Relaxed point defects in NaYO2 (P63/mmc)

Each is one defect in a periodic cell, named by the atoms that it adds and removes. Nearby atoms may have rearranged, and its site needn't be the most stable one. Unless it was free, the lattice is the bulk crystal's, which may come from another functional.

O in place of one Y atom (Na18O37Y17, charge -2, atomic moments summing to 0.9 μB), loosely relaxed in r2SCAN:
72
Lattice="10.1738 0 0 5.0869 8.8108 0 0 0 11.2571" pbc="T T T"
O 5.211 7.628 0.832
O 5.067 1.032 1.141
O 3.388 3.974 1.133
O 6.762 3.966 1.145
O 10.161 3.966 1.19
O 8.454 6.886 1.203
O 11.879 6.897 1.187
O 1.892 1.144 1.299
O 8.252 1.136 1.294
O 5.032 6.425 1.563
Na 10.16 1.833 2.623
Na 8.459 4.884 2.748
Na 11.902 4.904 2.734
Na 6.816 7.964 2.726
Na 13.553 7.967 2.704
Na 3.408 1.99 2.772
Na 6.752 1.976 2.777
Na 10.179 7.883 2.75
Na 5.106 4.683 2.867
O 3.42 3.903 4.442
O 6.786 3.903 4.445
O 11.883 6.852 4.446
O 1.715 0.963 4.458
O 5.102 0.97 4.452
O 8.493 0.965 4.46
O 10.187 3.915 4.452
O 5.107 6.855 4.454
O 8.495 6.853 4.451
Y 3.396 0 5.628
Y 1.706 2.919 5.602
Y 8.496 2.921 5.609
Y 3.415 5.879 5.61
Y 6.79 5.878 5.616
Y 10.188 5.867 5.591
Y 5.104 8.805 5.613
Y 11.893 8.809 5.626
Y 5.103 2.918 5.652
O 10.19 1.948 6.757
O 3.406 1.956 6.785
O 6.799 1.952 6.784
O 5.101 4.877 6.781
O 8.491 4.889 6.776
O 11.888 4.886 6.769
O 6.792 7.826 6.77
O 10.187 7.822 6.785
O 13.588 7.825 6.758
Na 10.176 3.979 8.441
Na 8.509 6.869 8.439
Na 11.821 6.873 8.432
Na 5.075 0.974 8.495
Na 3.36 3.939 8.463
Na 6.81 3.943 8.469
Na 1.585 0.973 8.574
Na 8.575 0.957 8.582
Na 5.074 7.015 8.572
O 10.164 2.241 9.932
O 6.972 7.744 9.91
O 13.317 7.752 9.902
O 3.376 1.998 10.028
O 6.766 2.012 10.024
O 5.084 4.988 10.064
O 8.465 4.959 10.076
O 11.859 4.959 10.075
O 10.141 7.865 10.087
Y 6.843 0.049 11.224
Y 8.518 2.895 11.241
Y 11.812 2.911 11.241
Y 5.071 2.984 11.249
Y 6.818 5.938 11.2
Y 10.162 5.924 11.245
Y 13.526 5.974 11.163
Y 3.306 0.047 11.252

O in place of one Y atom (Na18O37Y17, charge -4, atomic moments summing to 0.9 μB), loosely relaxed in r2SCAN:
72
Lattice="10.1738 0 0 5.0869 8.8108 0 0 0 11.2571" pbc="T T T"
Y 4.889 3.037 0.012
Y 2.986 0.081 0.122
Y 6.492 6.164 0.128
O 3.187 4.01 1.045
O 9.995 4.01 1.143
O 11.68 6.933 1.138
O 4.927 1.071 1.17
O 8.095 1.187 1.236
O 6.609 3.983 1.172
O 1.936 1.521 1.343
O 4.713 6.334 1.339
O 8.417 6.874 1.288
O 5.919 8.312 1.278
Na 13.943 8.054 2.348
Na 10.153 1.591 2.389
Na 6.667 2.019 2.718
Na 8.462 4.842 2.712
Na 11.877 4.918 2.653
Na 10.212 7.87 2.711
Na 3.449 2.012 2.815
Na 5.087 4.816 2.83
Na 7.029 7.717 3.029
O 8.68 0.883 4.429
O 3.588 3.818 4.439
O 1.918 0.872 4.496
O 5.249 0.903 4.453
O 6.943 3.841 4.454
O 10.349 3.861 4.454
O 5.307 6.741 4.495
O 8.639 6.78 4.492
O 12.017 6.75 4.457
Y 8.656 2.837 5.569
Y 1.86 2.852 5.584
Y 3.561 5.798 5.583
Y 10.341 5.794 5.601
Y 5.267 8.724 5.592
Y 12.058 8.729 5.565
Y 5.267 2.848 5.658
Y 6.944 5.784 5.68
Y 8.653 8.741 5.681
O 6.98 1.859 6.726
O 10.353 1.87 6.721
O 12.046 4.808 6.745
O 13.745 7.746 6.719
O 3.572 1.901 6.784
O 5.241 4.792 6.781
O 8.654 4.796 6.764
O 6.952 7.752 6.769
O 10.362 7.753 6.765
Na 3.33 3.935 8.458
Na 10.069 3.999 8.462
Na 11.732 6.877 8.465
Na 1.458 0.95 8.642
Na 4.901 0.988 8.616
Na 8.438 0.991 8.606
Na 6.671 4.066 8.615
Na 8.384 6.895 8.559
Na 4.969 7.051 8.645
O 9.97 2.264 9.89
O 6.841 7.777 9.891
O 13.187 7.83 9.891
O 3.204 2.019 9.995
O 6.578 2.06 10.002
O 4.921 4.995 9.993
O 11.649 5 9.963
O 8.272 5.007 10.079
O 9.96 7.93 10.079
Y 13.364 5.994 11.15
Y 6.663 0.079 11.219
Y 8.334 2.976 11.217
Y 11.647 3.017 11.154
Y 9.957 5.98 11.203

Na in place of one O atom (Na19O35Y18, charge +1), relaxed in r2SCAN:
72
Lattice="10.1738 0 0 5.0869 8.8108 0 0 0 11.2571" pbc="T T T"
Y 1.711 2.94 0.016
Y 8.479 2.94 0.015
Y 10.181 5.882 0.034
Y 5.095 8.802 0.016
Y 8.494 8.805 0.035
Y 11.869 8.805 0.035
O 1.718 0.971 1.188
O 5.095 0.987 1.178
O 8.473 0.971 1.186
O 3.409 3.921 1.157
O 6.782 3.921 1.155
O 10.182 3.931 1.188
O 5.096 6.843 1.155
O 8.478 6.847 1.177
O 11.886 6.847 1.177
Na 3.423 1.96 2.764
Na 6.758 1.961 2.764
Na 10.176 1.959 2.785
Na 5.092 4.897 2.762
Na 8.465 4.917 2.761
Na 11.889 4.917 2.764
Na 6.799 7.804 2.76
Na 10.177 7.831 2.796
Na 13.555 7.805 2.762
O 1.676 0.992 4.436
O 5.085 0.98 4.4
O 8.495 0.991 4.434
O 3.4 3.92 4.405
O 6.769 3.915 4.399
O 10.174 3.893 4.439
O 5.081 6.839 4.395
O 8.475 6.851 4.4
O 11.87 6.852 4.4
Y 1.754 2.971 5.524
Y 8.419 2.973 5.523
Y 5.088 8.74 5.514
Y 5.086 2.936 5.596
Y 3.391 5.874 5.596
Y 6.782 5.873 5.6
Y 10.173 5.882 5.556
Y 8.485 8.806 5.555
Y 11.862 8.807 5.555
O 3.407 1.944 6.761
O 6.764 1.945 6.762
O 5.085 4.894 6.756
O 8.475 4.911 6.755
O 11.867 4.916 6.76
O 6.793 7.822 6.752
O 10.171 7.831 6.768
O 13.548 7.824 6.758
Na 10.167 1.92 8.161
Na 2.234 0.673 8.443
Na 7.936 0.666 8.441
Na 5.087 1.021 8.426
Na 3.367 3.899 8.413
Na 6.809 3.9 8.413
Na 10.183 4.507 8.445
Na 8.457 6.829 8.433
Na 11.906 6.827 8.428
Na 5.088 6.881 8.411
O 3.403 1.936 10.063
O 6.785 1.937 10.062
O 5.093 4.893 10.051
O 8.5 4.907 10.062
O 11.862 4.908 10.064
O 6.809 7.837 10.062
O 10.181 7.83 10.071
O 13.553 7.838 10.062
O 10.184 1.959 10.226
Y 5.094 2.94 11.229
Y 3.402 5.871 11.228
Y 6.786 5.87 11.226

Na in place of one O atom (Na19O35Y18, charge +3), loosely relaxed in r2SCAN:
72
Lattice="10.1738 0 0 5.0869 8.8108 0 0 0 11.2571" pbc="T T T"
Y 6.75 0.089 0.04
Y 5.065 3.043 0.002
Y 8.456 3.028 0
Y 11.844 3.042 0
Y 10.142 5.981 0.01
Y 3.372 0.093 0.111
O 5.07 6.959 1.14
O 1.649 1.087 1.169
O 5.067 1.094 1.21
O 8.476 1.071 1.163
O 3.359 4.002 1.157
O 6.759 4.017 1.156
O 10.159 4.008 1.161
O 8.442 6.931 1.194
O 11.845 6.94 1.188
Na 6.699 1.994 2.74
Na 3.405 2.052 2.731
Na 8.415 4.987 2.714
Na 11.847 4.978 2.732
Na 6.725 7.816 2.719
Na 13.495 7.841 2.748
Na 10.137 1.981 2.766
Na 5.035 4.929 2.76
Na 10.172 7.837 2.803
O 3.337 3.876 4.427
O 6.675 3.867 4.403
O 5.003 6.787 4.417
O 8.398 6.772 4.433
O 5.035 0.946 4.461
O 8.452 0.945 4.534
O 1.555 0.96 4.493
O 10.109 3.793 4.533
O 11.803 6.803 4.498
Y 1.755 2.95 5.479
Y 8.273 2.957 5.452
Y 5.018 8.616 5.483
Y 8.402 8.752 5.496
Y 5.009 2.879 5.64
Y 6.704 5.818 5.604
Y 10.099 5.821 5.619
Y 11.787 8.759 5.644
Y 13.476 5.832 5.673
O 3.284 1.867 6.8
O 6.758 1.946 6.799
O 5.017 4.837 6.772
O 8.388 4.786 6.77
O 11.789 4.778 6.785
O 6.72 7.791 6.768
O 10.048 7.78 6.801
O 13.54 7.819 6.796
Na 8.2 6.394 8.377
Na 5.012 6.92 8.45
Na 8.676 8.667 8.436
Na 5.323 1.422 8.52
Na 6.765 3.92 8.451
Na 3.331 4.004 8.472
Na 11.787 6.933 8.511
Na 8.272 0.92 8.576
Na 1.602 1.187 8.618
Na 10.182 4.158 8.58
O 10.142 2.06 9.932
O 3.377 1.996 10.032
O 6.824 7.958 10.013
O 6.772 2.053 10.082
O 5.063 4.984 10.051
O 8.459 4.97 10.066
O 11.83 4.997 10.065
O 13.521 7.933 10.07
O 10.136 7.962 10.077
Y 10.145 0.086 11.233
Y 6.75 5.967 11.234
Y 13.54 5.97 11.23

Na in place of one O atom (Na19O35Y18, charge -1, atomic moments summing to 1.1 μB), loosely relaxed in r2SCAN:
72
Lattice="10.1738 0 0 5.0869 8.8108 0 0 0 11.2571" pbc="T T T"
Y 6.785 5.871 -0.001
Y 1.709 2.94 0.056
Y 10.176 5.884 0.062
Y 8.49 8.801 0.059
Y 11.862 8.801 0.062
O 1.719 0.96 1.213
O 5.088 0.985 1.205
O 8.468 0.97 1.181
O 3.412 3.925 1.182
O 6.782 3.912 1.158
O 10.172 3.936 1.207
O 5.087 6.842 1.162
O 8.477 6.849 1.212
O 11.883 6.844 1.208
Na 3.391 1.953 2.826
Na 6.8 1.976 2.813
Na 5.088 4.898 2.776
Na 8.478 4.874 2.809
Na 11.874 4.893 2.825
Na 6.779 7.837 2.811
Na 10.172 7.839 2.823
Na 13.584 7.828 2.816
Na 10.157 1.955 2.859
O 1.729 0.967 4.43
O 5.085 0.98 4.378
O 3.383 3.914 4.388
O 6.777 3.908 4.383
O 10.175 3.959 4.42
O 5.074 6.851 4.384
O 8.489 6.865 4.367
O 11.869 6.857 4.378
O 8.458 0.975 4.453
Y 1.702 2.944 5.598
Y 5.085 2.941 5.573
Y 8.463 2.96 5.638
Y 3.392 5.875 5.576
Y 6.78 5.876 5.557
Y 10.17 5.891 5.556
Y 5.097 8.794 5.637
Y 8.489 8.803 5.564
Y 11.862 8.809 5.557
O 8.465 5.01 6.746
O 6.875 7.762 6.748
O 3.439 1.939 6.783
O 6.703 1.919 6.762
O 5.084 4.894 6.75
O 11.872 4.946 6.779
O 10.179 7.837 6.791
O 13.489 7.786 6.763
Na 10.159 1.958 8.255
Na 2.199 0.646 8.443
Na 7.968 0.689 8.443
Na 5.083 1.026 8.412
Na 3.362 3.898 8.406
Na 6.858 3.879 8.385
Na 10.133 4.529 8.439
Na 8.427 6.823 8.405
Na 11.907 6.829 8.412
Na 5.097 6.948 8.388
O 3.398 1.932 10.093
O 6.738 1.909 10.093
O 5.087 4.889 10.075
O 11.854 4.907 10.093
O 8.495 4.957 10.104
O 6.841 7.812 10.103
O 10.175 7.827 10.101
O 13.509 7.814 10.091
O 10.213 1.965 10.324
Y 8.478 2.942 11.227
Y 3.394 5.872 11.249
Y 5.095 8.8 11.246
Y 5.09 2.933 11.252

Na in place of one O atom (Na19O35Y18, charge -3), loosely relaxed in r2SCAN:
72
Lattice="10.1738 0 0 5.0869 8.8108 0 0 0 11.2571" pbc="T T T"
Y 1.712 2.943 0.037
Y 6.784 5.873 0.013
Y 10.178 5.893 0.077
Y 8.495 8.803 0.071
Y 11.86 8.802 0.062
O 1.727 0.964 1.219
O 5.091 0.995 1.218
O 8.459 0.968 1.156
O 3.416 3.93 1.178
O 6.777 3.913 1.151
O 10.181 3.942 1.192
O 5.085 6.84 1.17
O 8.481 6.858 1.239
O 11.886 6.857 1.226
Na 6.798 1.979 2.819
Na 5.082 4.883 2.788
Na 8.478 4.86 2.819
Na 6.778 7.843 2.832
Na 13.582 7.834 2.83
Na 3.367 1.956 2.858
Na 10.161 1.971 2.892
Na 11.862 4.861 2.859
Na 10.17 7.832 2.852
O 6.765 3.912 4.325
O 5.065 6.846 4.337
O 1.746 0.947 4.426
O 8.419 0.944 4.406
O 5.082 0.972 4.365
O 3.384 3.918 4.358
O 10.164 3.984 4.395
O 8.488 6.863 4.362
O 11.865 6.852 4.367
Y 6.766 5.868 5.523
Y 0.013 0.002 5.643
Y 5.062 2.938 5.554
Y 8.47 2.945 5.641
Y 3.384 5.856 5.555
Y 10.163 5.876 5.563
Y 8.483 8.797 5.584
Y 11.863 8.802 5.553
Y 11.818 2.902 5.712
O 5.072 4.881 6.742
O 8.437 5.035 6.747
O 3.516 1.9 6.81
O 6.724 1.917 6.752
O 11.882 4.996 6.803
O 6.88 7.727 6.754
O 10.188 7.828 6.807
O 13.511 7.798 6.765
Na 10.189 2.007 8.257
Na 2.215 0.642 8.441
Na 8.019 0.717 8.436
Na 5.102 1.02 8.396
Na 3.345 3.891 8.384
Na 6.874 3.898 8.354
Na 10.128 4.575 8.433
Na 8.411 6.821 8.384
Na 11.917 6.845 8.394
Na 5.104 6.932 8.369
O 3.413 1.917 10.11
O 6.711 1.888 10.083
O 5.085 4.896 10.072
O 11.851 4.93 10.108
O 8.495 4.995 10.119
O 6.856 7.805 10.115
O 10.17 7.826 10.103
O 13.489 7.804 10.074
O 10.213 1.941 10.343
Y 5.092 2.934 11.249
Y 8.476 2.948 11.191
Y 5.098 8.792 11.249
Y 13.564 5.878 11.254

Na in place of one O atom (Na19O35Y18, charge +2, atomic moments summing to 0.4 μB), loosely relaxed in r2SCAN:
72
Lattice="10.1738 0 0 5.0869 8.8108 0 0 0 11.2571" pbc="T T T"
Y 6.748 0.086 0.018
Y 5.058 3.03 0.004
Y 8.448 3.021 0.016
Y 11.841 3.032 0.01
Y 3.363 0.088 0.104
O 5.064 6.941 1.144
O 1.653 1.074 1.183
O 5.064 1.082 1.196
O 8.458 1.058 1.171
O 3.364 4.001 1.161
O 6.746 4.013 1.162
O 10.154 4.011 1.166
O 8.443 6.924 1.183
O 11.835 6.938 1.168
Na 8.435 4.962 2.746
Na 6.713 7.826 2.749
Na 3.381 2.038 2.76
Na 6.707 1.98 2.77
Na 10.141 1.976 2.794
Na 5.039 4.928 2.771
Na 11.833 4.964 2.758
Na 10.175 7.832 2.801
Na 13.508 7.858 2.766
O 5.043 0.949 4.432
O 3.328 3.873 4.439
O 6.712 3.861 4.42
O 5.015 6.821 4.43
O 8.413 6.788 4.413
O 8.441 0.939 4.494
O 1.589 0.957 4.457
O 10.122 3.839 4.489
O 11.804 6.82 4.469
Y 1.705 2.932 5.541
Y 8.351 2.931 5.522
Y 8.414 8.767 5.493
Y 5.019 2.893 5.618
Y 6.713 5.828 5.588
Y 10.111 5.833 5.614
Y 13.492 5.84 5.641
Y 5.028 8.696 5.552
Y 11.8 8.773 5.636
O 3.324 1.868 6.802
O 6.74 1.947 6.796
O 5.028 4.849 6.773
O 8.395 4.82 6.77
O 11.805 4.826 6.786
O 6.754 7.782 6.779
O 10.056 7.798 6.802
O 13.522 7.803 6.795
Na 6.756 3.921 8.438
Na 8.222 6.4 8.377
Na 5.01 6.915 8.438
Na 8.602 8.702 8.43
Na 8.342 0.956 8.523
Na 1.468 1.221 8.541
Na 5.325 1.391 8.494
Na 3.329 3.992 8.451
Na 10.168 4.071 8.529
Na 11.792 6.92 8.467
O 3.366 1.994 10.039
O 10.14 2.054 10.047
O 6.807 7.946 10.027
O 6.766 2.052 10.079
O 5.057 4.977 10.058
O 8.452 4.957 10.067
O 11.829 4.982 10.061
O 13.525 7.928 10.068
O 10.12 7.954 10.066
Y 10.14 0.081 11.249
Y 6.75 5.956 11.242
Y 13.529 5.963 11.233
Y 10.139 5.968 11.252

Na in place of one O atom (Na19O35Y18, charge -2, atomic moments summing to 0.6 μB), loosely relaxed in r2SCAN:
72
Lattice="10.1738 0 0 5.0869 8.8108 0 0 0 11.2571" pbc="T T T"
Y 5.087 2.932 0.007
Y 6.785 5.874 0.013
Y 13.562 5.874 0.009
Y 5.088 8.791 0.004
Y 10.176 5.89 0.07
Y 8.494 8.802 0.071
Y 11.861 8.804 0.058
O 1.717 0.967 1.197
O 5.093 0.983 1.217
O 8.454 0.965 1.189
O 3.399 3.919 1.169
O 6.774 3.917 1.174
O 10.176 3.937 1.187
O 5.086 6.838 1.182
O 8.478 6.85 1.223
O 11.878 6.857 1.218
Na 3.36 1.965 2.831
Na 6.805 1.965 2.825
Na 5.08 4.888 2.796
Na 8.483 4.862 2.825
Na 11.865 4.859 2.832
Na 6.764 7.848 2.831
Na 10.179 7.841 2.83
Na 13.582 7.845 2.831
Na 10.178 1.968 2.875
O 1.722 0.971 4.447
O 5.091 0.97 4.357
O 8.45 0.964 4.42
O 3.37 3.905 4.383
O 6.779 3.902 4.365
O 10.181 3.95 4.427
O 5.073 6.855 4.366
O 8.488 6.859 4.354
O 11.864 6.863 4.358
Y 5.082 2.937 5.548
Y 3.392 5.871 5.549
Y 6.777 5.872 5.54
Y 10.174 5.887 5.548
Y 8.492 8.801 5.556
Y 11.866 8.809 5.556
Y 0.005 0.007 5.666
Y 8.489 2.939 5.663
Y 11.86 2.934 5.693
O 5.085 4.891 6.734
O 8.462 5.006 6.742
O 6.874 7.756 6.747
O 3.487 1.909 6.756
O 6.689 1.929 6.753
O 11.874 5 6.754
O 10.182 7.833 6.79
O 13.491 7.764 6.758
Na 10.177 1.974 8.255
Na 2.212 0.675 8.44
Na 7.997 0.699 8.427
Na 5.091 1.029 8.393
Na 3.331 3.882 8.391
Na 6.85 3.885 8.378
Na 10.172 4.532 8.434
Na 8.423 6.822 8.389
Na 11.915 6.835 8.393
Na 5.092 6.928 8.384
O 3.448 1.903 10.11
O 6.735 1.913 10.097
O 5.087 4.895 10.091
O 8.493 4.964 10.11
O 11.854 4.971 10.109
O 6.844 7.812 10.111
O 10.172 7.83 10.099
O 13.508 7.813 10.098
O 10.162 1.937 10.344
Y 1.708 2.943 11.222
Y 8.466 2.945 11.241

Na in place of one Y atom (Na19O36Y17, charge -2), loosely relaxed in r2SCAN:
72
Lattice="10.1738 0 0 5.0869 8.8108 0 0 0 11.2571" pbc="T T T"
Y 3.339 0 0.001
Y 1.668 2.884 0
Y 5.094 2.935 0.009
Y 8.512 2.888 0
Y 6.752 5.917 0.002
Na 5.095 8.806 0.003
Y 11.929 8.803 0.001
O 5.093 0.982 1.172
O 3.4 3.911 1.17
O 6.781 3.908 1.176
O 10.179 3.916 1.212
O 8.485 6.847 1.207
O 11.868 6.845 1.21
O 1.819 1.046 1.258
O 8.36 1.047 1.255
O 5.088 6.713 1.259
Na 10.174 1.889 2.711
Na 6.723 7.868 2.71
Na 13.627 7.867 2.707
Na 6.79 1.95 2.762
Na 3.393 1.952 2.76
Na 5.09 4.898 2.76
Na 8.464 4.883 2.765
Na 11.889 4.884 2.765
Na 10.173 7.845 2.763
O 1.694 0.977 4.471
O 5.087 0.977 4.456
O 8.481 0.978 4.474
O 3.392 3.917 4.453
O 6.784 3.917 4.455
O 10.174 3.917 4.47
O 11.865 6.85 4.472
O 5.087 6.857 4.471
O 8.481 6.851 4.47
Y 0 0 5.628
Y 3.39 0.004 5.628
Y 6.784 0.004 5.627
Y 1.703 2.934 5.626
Y 5.088 2.938 5.623
Y 8.473 2.933 5.629
Y 3.397 5.872 5.627
Y 6.777 5.872 5.627
Y 10.172 5.872 5.632
O 3.398 1.96 6.792
O 6.775 1.96 6.792
O 10.176 1.959 6.779
O 5.087 4.888 6.794
O 8.475 4.893 6.8
O 11.871 4.893 6.799
O 6.782 7.831 6.781
O 10.174 7.833 6.799
O 13.565 7.832 6.781
Na 1.635 0.943 8.548
Na 8.541 0.939 8.545
Na 5.086 0.96 8.496
Na 3.374 3.924 8.491
Na 6.8 3.924 8.497
Na 10.176 3.907 8.495
Na 5.089 6.92 8.546
Na 8.477 6.853 8.493
Na 11.875 6.854 8.494
O 3.398 1.959 10.048
O 6.784 1.954 10.049
O 10.177 2.095 9.998
O 5.087 4.887 10.046
O 6.91 7.757 10
O 13.446 7.762 9.995
O 8.487 4.898 10.083
O 11.869 4.895 10.084
O 10.175 7.82 10.085
Y 3.424 5.926 11.256
Y 10.178 5.867 11.25

Na in place of one Y atom (Na19O36Y17, charge -1, atomic moments summing to 0.8 μB), relaxed in r2SCAN:
72
Lattice="10.1738 0 0 5.0869 8.8108 0 0 0 11.2571" pbc="T T T"
Y 1.682 2.901 0.007
Y 5.09 2.933 0.001
Y 8.495 2.904 0.002
Y 6.772 5.901 -0.001
Y 10.176 5.873 0
Na 5.091 8.807 0
Y 8.443 8.809 0.004
O 1.804 1.036 1.247
O 5.089 0.98 1.169
O 3.397 3.913 1.168
O 6.784 3.912 1.174
O 10.175 3.912 1.197
O 8.481 6.849 1.199
O 11.873 6.85 1.199
O 8.374 1.044 1.254
O 5.095 6.719 1.257
Na 10.178 1.901 2.738
Na 6.737 7.863 2.737
Na 13.615 7.861 2.735
Na 3.395 1.957 2.778
Na 6.778 1.955 2.782
Na 5.085 4.882 2.783
Na 8.472 4.889 2.792
Na 11.883 4.891 2.788
Na 10.176 7.839 2.788
O 1.691 0.977 4.464
O 5.088 0.975 4.451
O 8.482 0.979 4.461
O 3.389 3.917 4.451
O 6.786 3.917 4.451
O 10.175 3.918 4.469
O 11.867 6.85 4.468
O 5.087 6.858 4.456
O 8.482 6.85 4.467
Y 3.393 0.001 5.627
Y 6.783 0.002 5.628
Y 1.7 2.935 5.627
Y 5.088 2.935 5.622
Y 8.475 2.935 5.628
Y 3.394 5.871 5.628
Y 6.782 5.87 5.627
Y 10.174 5.873 5.634
Y 5.087 8.81 5.628
O 3.397 1.959 6.792
O 6.778 1.959 6.793
O 10.175 1.952 6.798
O 5.088 4.888 6.791
O 8.476 4.891 6.805
O 11.874 4.892 6.804
O 6.781 7.829 6.794
O 10.175 7.834 6.804
O 13.569 7.83 6.792
Na 1.649 0.949 8.52
Na 8.528 0.943 8.521
Na 5.087 0.967 8.47
Na 3.382 3.918 8.469
Na 6.793 3.919 8.467
Na 10.179 3.924 8.473
Na 5.085 6.908 8.518
Na 8.488 6.851 8.474
Na 11.87 6.851 8.479
O 10.171 2.087 9.999
O 6.892 7.76 10.001
O 13.462 7.77 10.01
O 3.393 1.956 10.059
O 6.786 1.957 10.058
O 5.09 4.894 10.06
O 8.483 4.894 10.083
O 11.868 4.893 10.088
O 10.177 7.825 10.088
Y 13.582 5.905 11.251
Y 11.91 8.807 11.253

Y in place of one O atom (Na18O35Y19, charge +3), loosely relaxed in r2SCAN:
72
Lattice="10.1738 0 0 5.0869 8.8108 0 0 0 11.2571" pbc="T T T"
Y 6.78 0.012 0.011
Y 5.089 2.966 0.005
Y 6.763 5.864 0.029
Y 10.166 5.884 0
Y 10.151 0.001 0.072
Y 11.862 2.969 0.076
Y 3.395 0.01 0.165
O 8.491 1.016 1.147
O 6.784 3.918 1.125
O 10.153 3.904 1.146
O 1.688 0.992 1.219
O 5.085 1.031 1.18
O 3.404 3.912 1.153
O 8.445 6.844 1.182
O 5.101 6.86 1.158
O 11.868 6.859 1.175
Na 3.372 2.039 2.81
Na 6.731 1.995 2.785
Na 10.112 1.997 2.813
Na 5.03 4.928 2.787
Na 8.445 4.924 2.783
Na 11.822 4.971 2.797
Na 6.714 7.831 2.807
Na 10.196 7.826 2.813
Na 13.484 7.842 2.797
O 1.599 1.044 4.447
O 5.005 1.064 4.428
O 3.325 3.955 4.432
O 6.677 3.976 4.43
O 5.019 6.905 4.421
O 8.374 6.898 4.426
O 11.79 6.904 4.419
O 8.426 1.053 4.46
O 10.088 3.941 4.462
Y 10.07 0.007 5.528
Y 3.325 0.051 5.479
Y 11.817 3.038 5.527
Y 6.707 0.054 5.599
Y 5.009 3.006 5.589
Y 8.347 3.021 5.578
Y 6.688 5.919 5.565
Y 10.094 5.927 5.606
Y 13.474 5.933 5.594
O 10.118 7.881 6.71
O 6.683 2.036 6.775
O 8.354 4.946 6.763
O 5.013 4.956 6.783
O 11.8 4.952 6.772
O 13.491 7.873 6.771
O 3.225 1.904 6.924
O 6.757 8.007 6.926
Na 8.305 0.913 8.444
Na 5.199 1.592 8.427
Na 6.782 3.853 8.417
Na 3.287 4.097 8.412
Na 10.147 4.111 8.445
Na 7.767 6.326 8.429
Na 4.842 6.872 8.412
Na 11.845 6.873 8.427
Y 1.626 1.04 8.487
Na 9.043 8.302 8.471
O 3.289 1.854 9.955
O 10.306 1.89 9.989
O 6.833 7.981 9.952
O 6.765 1.983 10.058
O 5.092 4.908 10.054
O 8.445 4.903 10.06
O 11.861 4.892 10.088
O 13.568 7.852 10.09
O 10.187 7.842 10.173
Y 8.47 2.947 11.219
Y 13.547 5.891 11.246

Y in place of one O atom (Na18O35Y19, charge -3, atomic moments summing to 2.6 μB), loosely relaxed in r2SCAN:
72
Lattice="10.1738 0 0 5.0869 8.8108 0 0 0 11.2571" pbc="T T T"
Y 5.083 2.932 0.028
Y 6.784 5.876 0.022
Y 13.558 5.874 0.026
Y 10.171 5.889 0.093
Y 8.491 8.799 0.092
Y 11.849 8.798 0.089
O 1.704 0.969 1.173
O 5.085 0.982 1.245
O 8.461 0.968 1.172
O 3.392 3.917 1.177
O 6.777 3.917 1.178
O 10.17 3.927 1.172
O 5.084 6.845 1.179
O 8.471 6.848 1.244
O 11.871 6.85 1.245
Na 3.347 1.978 2.845
Na 6.831 1.976 2.846
Na 8.487 4.845 2.845
Na 11.865 4.842 2.845
Na 5.095 4.902 2.807
Na 6.745 7.866 2.847
Na 13.606 7.867 2.847
Na 10.179 1.963 2.898
Na 10.18 7.835 2.855
O 5.096 0.96 4.342
O 3.402 3.921 4.339
O 6.786 3.921 4.338
O 5.091 6.857 4.34
O 8.502 6.866 4.343
O 11.856 6.87 4.342
O 1.743 0.961 4.383
O 8.443 0.96 4.382
O 10.181 3.966 4.382
Y 3.395 0.004 5.542
Y 6.792 0.004 5.547
Y 5.093 2.944 5.514
Y 3.399 5.876 5.515
Y 6.787 5.877 5.518
Y 10.179 5.874 5.541
Y 10.18 0.031 5.722
Y 8.507 2.924 5.717
Y 11.852 2.924 5.72
O 3.557 1.913 6.744
O 5.092 4.899 6.712
O 8.444 5.054 6.748
O 11.913 5.056 6.744
O 6.907 7.721 6.749
O 13.45 7.714 6.749
O 6.623 1.916 6.751
O 10.18 7.833 6.797
Y 10.162 1.948 8.25
Na 2.39 0.585 8.392
Na 7.773 0.576 8.401
Na 5.086 1.111 8.386
Na 3.283 3.853 8.359
Na 6.885 3.855 8.359
Na 10.178 4.712 8.394
Na 8.38 6.795 8.38
Na 11.973 6.79 8.38
Na 5.082 6.952 8.361
O 3.479 1.887 10.125
O 6.689 1.89 10.123
O 5.083 4.894 10.106
O 8.486 4.996 10.126
O 11.853 5.002 10.126
O 6.873 7.789 10.125
O 10.167 7.825 10.123
O 13.462 7.786 10.123
O 10.167 1.951 10.356
Y 1.722 2.951 11.219
Y 8.446 2.952 11.225
Y 5.084 8.775 11.231

Y in place of one O atom (Na18O35Y19, charge -2, atomic moments summing to 2 μB), loosely relaxed in r2SCAN:
72
Lattice="10.1738 0 0 5.0869 8.8108 0 0 0 11.2571" pbc="T T T"
Y 1.717 2.949 0.018
Y 5.081 2.932 0.016
Y 6.779 5.872 0.023
Y 13.556 5.871 0.006
Y 10.168 5.89 0.086
Y 8.49 8.798 0.099
Y 11.851 8.8 0.077
O 1.697 0.97 1.178
O 5.087 0.985 1.235
O 8.466 0.972 1.164
O 3.395 3.92 1.174
O 6.781 3.91 1.166
O 10.166 3.924 1.17
O 5.078 6.847 1.168
O 8.468 6.844 1.237
O 11.872 6.847 1.227
Na 3.377 1.961 2.835
Na 6.827 1.982 2.847
Na 8.482 4.835 2.839
Na 5.073 4.899 2.804
Na 11.855 4.885 2.827
Na 6.734 7.866 2.849
Na 13.595 7.855 2.849
Na 10.149 1.942 2.876
Na 10.17 7.831 2.857
O 3.397 3.92 4.336
O 1.738 0.962 4.356
O 5.081 0.96 4.367
O 8.439 0.961 4.413
O 6.784 3.907 4.359
O 10.176 3.965 4.362
O 5.081 6.857 4.356
O 8.491 6.867 4.362
O 11.844 6.866 4.36
Y 3.376 0.004 5.55
Y 5.09 2.941 5.531
Y 6.776 5.871 5.523
Y 10.167 5.869 5.548
Y 13.564 5.878 5.532
Y 6.774 0 5.562
Y 11.856 2.932 5.607
Y 10.174 0.03 5.725
Y 8.506 2.925 5.73
O 5.079 4.894 6.723
O 3.511 1.942 6.757
O 6.644 1.924 6.77
O 8.434 5.027 6.764
O 11.903 5.016 6.753
O 6.883 7.714 6.769
O 13.456 7.73 6.763
O 10.153 7.828 6.805
Y 10.348 1.999 8.209
Na 3.348 3.898 8.348
Na 2.487 0.477 8.425
Na 7.886 0.636 8.412
Na 5.13 1.102 8.396
Na 6.85 3.86 8.371
Na 10.131 4.761 8.412
Na 8.34 6.751 8.388
Na 11.955 6.83 8.387
Na 5.074 6.956 8.366
O 3.446 1.895 10.126
O 6.707 1.906 10.106
O 5.082 4.889 10.093
O 8.479 4.981 10.109
O 11.843 4.967 10.118
O 6.859 7.796 10.12
O 10.161 7.828 10.121
O 13.481 7.796 10.111
O 10.177 1.953 10.327
Y 8.452 2.949 11.214
Y 5.083 8.78 11.232
